Relaxed structures from a DFT study of the Σ41 (910)[001] symmetric tilt grain boundary in bcc W

They can include metastable forms and reference structures, such as a clean host or a free molecule. Learned potentials proposed many of the starting structures, and made any amorphous part.

One form of the boundary (W72), relaxed in r2SCAN:
72
Lattice="3.169 0 0 -1.5845 14.3482 0 0 0 25.5441" pbc="T T T"
W 0.792 10.49 0.329
W 0.792 7.373 0.535
W 0.792 4.211 0.702
W 0.792 1.017 1.093
W -0.792 12.194 1.732
W -0.792 9.135 2.089
W 2.377 5.976 2.17
W 2.377 2.788 2.357
W 0.792 13.876 3.019
W 0.792 7.694 3.73
W 0.792 10.88 3.665
W 0.792 4.538 3.775
W 0.792 1.313 4.029
W 2.377 3.058 5.325
W 2.377 6.17 5.325
W -0.792 9.363 5.325
W -0.792 12.652 5.325
W 0.792 1.313 6.621
W 0.792 4.538 6.876
W 0.792 7.694 6.921
W 0.792 10.88 6.986
W 0.792 13.876 7.632
W 2.377 2.788 8.294
W 2.377 5.976 8.48
W -0.792 9.135 8.562
W -0.792 12.194 8.919
W 0.792 1.017 9.558
W 0.792 4.211 9.949
W 0.792 7.373 10.116
W 0.792 10.49 10.322
W 0.792 13.624 10.774
W 2.377 2.456 11.34
W 2.377 5.601 11.633
W -0.792 8.747 11.79
W -0.792 11.892 12.083
W 0.792 0.725 12.649
W 0.792 3.858 13.101
W 0.792 6.976 13.307
W 0.792 10.137 13.474
W 0.792 13.331 13.865
W 2.377 2.154 14.504
W 2.377 5.213 14.861
W -0.792 8.372 14.943
W -0.792 11.56 15.129
W 0.792 0.472 15.791
W 0.792 3.469 16.437
W 0.792 6.655 16.502
W 0.792 9.81 16.547
W 0.792 13.035 16.802
W 2.377 1.696 18.097
W 2.377 4.985 18.097
W -0.792 8.178 18.097
W -0.792 11.291 18.097
W 0.792 13.035 19.393
W 0.792 9.81 19.648
W 0.792 6.655 19.693
W 0.792 3.469 19.758
W 0.792 0.472 20.404
W -0.792 11.56 21.066
W 2.377 5.213 21.334
W -0.792 8.372 21.252
W 2.377 2.154 21.691
W 0.792 13.331 22.33
W 0.792 10.137 22.721
W 0.792 6.976 22.888
W 0.792 3.858 23.094
W 0.792 0.725 23.546
W -0.792 11.892 24.112
W -0.792 8.747 24.405
W 2.377 5.601 24.562
W 2.377 2.456 24.855
W 0.792 13.624 25.421

One form of the boundary (W146), relaxed in r2SCAN:
146
Lattice="6.338 0 0 -1.5845 14.3482 0 0 0 25.9673" pbc="T T T"
W 0.739 10.456 0.276
W 3.903 10.464 0.284
W 0.751 7.364 0.54
W 3.926 7.365 0.537
W 0.752 4.234 0.72
W 3.916 4.235 0.72
W 0.745 1.045 1.045
W 3.898 1.043 1.056
W -0.869 12.18 1.646
W 2.305 12.179 1.672
W -0.845 9.097 2.068
W 2.343 9.11 2.082
W 2.345 5.981 2.216
W 5.514 5.978 2.215
W 2.334 2.822 2.379
W 5.497 2.809 2.381
W 3.887 13.97 2.814
W 0.7 13.876 2.946
W 0.682 10.796 3.531
W 3.914 10.889 3.636
W 0.771 4.546 3.842
W 3.942 4.542 3.843
W 0.768 7.695 3.79
W 3.939 7.7 3.792
W 0.784 1.392 3.996
W 3.866 1.351 4.025
W 2.027 12.455 4.909
W 2.378 3.047 5.411
W 5.546 3.025 5.41
W 2.377 6.172 5.411
W 5.546 6.172 5.41
W -0.799 9.368 5.4
W 2.384 9.368 5.419
W 3.959 14.046 5.411
W -0.444 12.457 5.91
W 0.892 1.351 6.796
W 3.969 1.396 6.831
W 0.811 4.541 6.98
W 3.983 4.55 6.98
W 0.815 7.695 7.033
W 3.985 7.702 7.029
W 4.01 10.889 7.187
W 0.903 10.797 7.29
W 0.885 13.879 7.877
W 4.035 13.974 8.008
W 2.421 2.825 8.445
W 5.595 2.814 8.44
W 2.41 5.981 8.605
W 5.578 5.982 8.607
W -0.757 9.11 8.738
W 2.429 9.102 8.752
W -0.72 12.18 9.147
W 2.453 12.184 9.176
W 0.856 1.044 9.763
W 4.008 1.05 9.782
W 0.836 4.237 10.106
W 4.003 4.239 10.099
W 0.831 7.367 10.283
W 4 7.368 10.283
W 0.847 10.459 10.545
W 4.018 10.468 10.539
W 0.849 13.617 10.985
W 4.024 13.626 10.998
W 2.434 2.478 11.505
W 5.601 2.479 11.508
W 2.42 5.619 11.806
W 5.59 5.62 11.804
W -0.747 8.731 11.998
W 2.421 8.733 12.002
W -0.734 11.871 12.296
W 2.433 11.874 12.302
W 0.857 0.726 12.803
W 4.017 0.734 12.826
W 0.85 3.885 13.267
W 4.015 3.892 13.259
W 0.828 6.983 13.521
W 4.002 6.984 13.523
W 0.837 10.113 13.704
W 4.002 10.114 13.703
W 0.856 13.306 14.039
W 4.009 13.303 14.029
W 5.622 2.169 14.63
W 2.448 2.169 14.656
W 2.411 5.238 15.066
W 5.599 5.251 15.051
W -0.76 8.37 15.198
W 2.409 8.367 15.2
W -0.743 11.539 15.364
W 2.42 11.526 15.363
W 0.867 0.379 15.797
W 4.054 0.472 15.93
W 4.072 3.552 16.515
W 0.839 3.459 16.619
W 0.814 6.648 16.775
W 3.985 6.654 16.773
W 0.811 9.807 16.827
W 3.982 9.803 16.826
W 0.888 12.997 17.009
W 3.97 12.956 16.979
W 2.727 1.893 17.893
W 0.794 0.303 18.395
W 2.369 4.98 18.402
W 5.553 4.981 18.384
W -0.792 8.176 18.394
W 2.376 8.177 18.394
W -0.793 11.323 18.394
W 2.376 11.302 18.395
W 5.197 1.891 18.893
W 0.784 12.952 19.814
W 3.862 12.997 19.78
W 0.769 6.646 20.013
W 3.938 6.654 20.016
W 0.77 9.799 19.963
W 3.942 9.808 19.963
W 0.744 3.459 20.171
W 3.85 3.551 20.274
W 3.868 0.47 20.861
W 0.719 0.374 20.991
W -0.842 11.534 21.424
W 2.333 11.524 21.428
W -0.824 8.366 21.59
W 2.344 8.367 21.588
W 2.324 5.246 21.736
W 5.511 5.238 21.722
W 5.473 2.168 22.131
W 2.3 2.164 22.16
W 3.898 13.304 22.747
W 0.745 13.298 22.765
W 0.75 10.11 23.082
W 3.918 10.111 23.09
W 0.754 6.98 23.267
W 3.923 6.981 23.267
W 0.736 3.881 23.523
W 3.906 3.889 23.529
W 0.73 0.722 23.981
W 3.905 0.731 23.968
W -0.847 11.869 24.492
W 2.319 11.87 24.488
W -0.837 8.728 24.788
W 2.333 8.729 24.79
W 2.333 5.616 24.986
W 5.501 5.617 24.981
W 2.321 2.474 25.285
W 5.488 2.477 25.279
W 0.737 13.614 25.81
W 3.897 13.622 25.787

The cleaved cell (W72), relaxed in r2SCAN:
72
Lattice="3.169 0 0 -1.5845 14.3482 0 0 0 38.5441" pbc="T T F"
W 2.378 3.117 6.979
W 2.378 6.274 7.304
W -0.791 9.34 7.595
W -0.791 12.655 7.948
W 0.794 1.46 8.15
W 0.794 4.559 8.527
W 0.794 7.685 8.855
W 0.794 10.854 9.111
W 0.794 14.008 9.508
W 2.378 2.791 9.948
W 2.378 5.926 10.33
W -0.791 9.087 10.605
W -0.791 12.261 10.923
W 0.794 1.053 11.316
W 0.794 4.187 11.708
W 0.794 7.33 12.008
W 0.794 10.499 12.278
W 0.794 13.671 12.665
W 2.378 2.463 13.115
W 2.378 5.57 13.474
W -0.791 8.721 13.718
W -0.791 11.915 14.007
W 0.794 0.739 14.474
W 0.794 3.843 14.914
W 0.794 6.95 15.174
W 0.794 10.137 15.373
W 0.794 13.355 15.748
W 2.378 2.153 16.332
W 2.378 5.193 16.717
W -0.791 8.35 16.832
W -0.791 11.566 17.022
W 0.794 0.477 17.639
W 0.794 3.455 18.294
W 0.794 6.636 18.367
W 0.794 9.8 18.424
W 0.794 13.045 18.689
W 2.378 1.683 19.97
W 2.378 4.966 19.97
W -0.791 8.16 19.976
W -0.791 11.285 19.976
W 0.794 13.04 21.273
W 0.794 9.798 21.515
W 0.794 3.452 21.637
W 0.794 6.632 21.563
W 0.794 0.481 22.293
W -0.791 11.563 22.936
W -0.791 8.356 23.126
W 2.378 5.194 23.222
W 2.378 2.146 23.61
W 0.794 13.338 24.208
W 0.794 10.127 24.567
W 0.794 6.947 24.753
W 0.794 3.841 24.998
W 0.794 0.735 25.453
W -0.791 11.905 25.962
W -0.791 8.721 26.254
W 2.378 5.57 26.465
W 2.378 2.452 26.819
W 0.794 13.652 27.284
W 0.794 10.483 27.651
W 0.794 7.321 27.905
W 0.794 4.178 28.172
W 0.794 1.055 28.606
W -0.791 12.247 29.089
W -0.791 9.079 29.435
W 2.378 5.921 29.625
W 2.378 2.82 30.009
W 0.794 14.075 30.415
W 0.794 10.85 30.617
W 0.794 7.507 30.953
W 0.794 4.592 31.221
W 0.794 1.4 31.565

The cleaved cell (W72), relaxed in r2SCAN:
72
Lattice="3.169 0 0 -1.5845 14.3482 0 0 0 38.5441" pbc="T T F"
W 2.378 6.203 6.515
W 0.794 1.401 7.519
W 0.794 4.542 7.71
W 0.794 7.61 7.992
W 0.794 10.815 8.466
W 0.794 14.071 8.668
W 2.378 2.8 9.089
W 2.378 5.921 9.44
W -0.791 9.094 9.667
W -0.791 12.237 9.983
W 0.794 1.047 10.485
W 0.794 4.179 10.868
W 0.794 7.326 11.144
W 0.794 10.483 11.446
W 0.794 13.648 11.799
W 2.378 2.452 12.263
W 2.378 5.568 12.602
W -0.791 8.715 12.83
W -0.791 11.905 13.12
W 0.794 0.735 13.624
W 0.794 3.842 14.061
W 0.794 6.944 14.31
W 0.794 10.12 14.514
W 0.794 13.339 14.874
W 2.378 2.147 15.467
W 2.378 5.191 15.851
W -0.791 8.348 15.955
W -0.791 11.559 16.143
W 0.794 0.48 16.781
W 0.794 3.453 17.437
W 0.794 6.633 17.509
W 0.794 9.796 17.561
W 0.794 13.04 17.808
W 2.378 1.686 19.106
W 2.378 4.968 19.106
W -0.791 8.158 19.103
W -0.791 11.283 19.1
W 0.794 13.045 20.391
W 0.794 9.798 20.648
W 0.794 6.635 20.706
W 0.794 3.458 20.78
W 0.794 0.482 21.431
W -0.791 11.567 22.052
W -0.791 8.352 22.251
W 2.378 5.198 22.363
W 2.378 2.157 22.746
W 0.794 13.355 23.326
W 0.794 10.133 23.699
W 0.794 6.95 23.901
W 0.794 3.849 24.164
W 0.794 0.746 24.591
W -0.791 11.914 25.058
W -0.791 8.721 25.37
W 2.378 5.577 25.613
W 2.378 2.469 25.961
W 0.794 13.674 26.402
W 0.794 10.49 26.791
W 0.794 7.318 27.067
W 0.794 4.204 27.364
W 0.794 1.061 27.748
W -0.791 12.262 28.122
W -0.791 9.071 28.49
W 2.378 5.944 28.817
W 2.378 2.808 29.119
W 0.794 14.007 29.549
W 0.794 10.866 29.943
W 0.794 7.723 30.231
W 0.794 4.535 30.506
W 0.794 1.447 30.882
W -0.791 12.63 31.107
W -0.791 9.372 31.437
W 2.378 3.139 32.03
